Relaxed crystal structures

Cd4SeS3 (R3m), relaxed in HSE06:
{"group": "R3m", "cell": {"a": 4.207, "c": 41.243}, "sites": [["Cd", "3a", 0, 0, 0], ["Cd", "3a", 0, 0, 0.2449], ["Cd", "3a", 0, 0, 0.4965], ["Cd", "3a", 0, 0, 0.7482], ["Se", "3a", 0, 0, 0.3093], ["S", "3a", 0, 0, 0.0617], ["S", "3a", 0, 0, 0.5584], ["S", "3a", 0, 0, 0.81]]}

Cd4TeS3 (R3m), relaxed in HSE06:
{"group": "R3m", "cell": {"a": 4.274, "c": 42.073}, "sites": [["Cd", "3a", 0, 0, 0], ["Cd", "3a", 0, 0, 0.2369], ["Cd", "3a", 0, 0, 0.491], ["Cd", "3a", 0, 0, 0.7452], ["Te", "3a", 0, 0, 0.3041], ["S", "3a", 0, 0, 0.0602], ["S", "3a", 0, 0, 0.5516], ["S", "3a", 0, 0, 0.8059]]}

Zn4TeS3 (R3m), relaxed in HSE06:
{"group": "R3m", "cell": {"a": 3.965, "c": 38.919}, "sites": [["Zn", "3a", 0, 0, 0], ["Zn", "3a", 0, 0, 0.2361], ["Zn", "3a", 0, 0, 0.4905], ["Zn", "3a", 0, 0, 0.7449], ["Te", "3a", 0, 0, 0.3042], ["S", "3a", 0, 0, 0.0598], ["S", "3a", 0, 0, 0.5509], ["S", "3a", 0, 0, 0.8053]]}

Zn4Te3Se (R3m), relaxed in HSE06:
{"group": "R3m", "cell": {"a": 4.276, "c": 41.751}, "sites": [["Zn", "3a", 0, 0, 0], ["Zn", "3a", 0, 0, 0.2573], ["Zn", "3a", 0, 0, 0.5049], ["Zn", "3a", 0, 0, 0.7525], ["Se", "3a", 0, 0, 0.3164], ["Te", "3a", 0, 0, 0.0637], ["Te", "3a", 0, 0, 0.5684], ["Te", "3a", 0, 0, 0.816]]}

Zn4Te3Se (P-43m), relaxed in HSE06:
{"group": "P-43m", "cell": {"a": 6.037}, "sites": [["Zn", "4e", 0.2408, 0.2408, 0.2408], ["Se", "1a", 0, 0, 0], ["Te", "3c", 0, 0.5, 0.5]]}

Zn4TeS3 (P-43m), relaxed in HSE06:
{"group": "P-43m", "cell": {"a": 5.609}, "sites": [["Zn", "4e", 0.2647, 0.2647, 0.2647], ["Te", "1a", 0, 0, 0], ["S", "3c", 0, 0.5, 0.5]]}

Cd4Te3S (R3m), relaxed in HSE06:
{"group": "R3m", "cell": {"a": 4.52, "c": 44.392}, "sites": [["Cd", "3a", 0, 0, 0], ["Cd", "3a", 0, 0, 0.2614], ["Cd", "3a", 0, 0, 0.5076], ["Cd", "3a", 0, 0, 0.7538], ["S", "3a", 0, 0, 0.3188], ["Te", "3a", 0, 0, 0.0639], ["Te", "3a", 0, 0, 0.5713], ["Te", "3a", 0, 0, 0.8176]]}
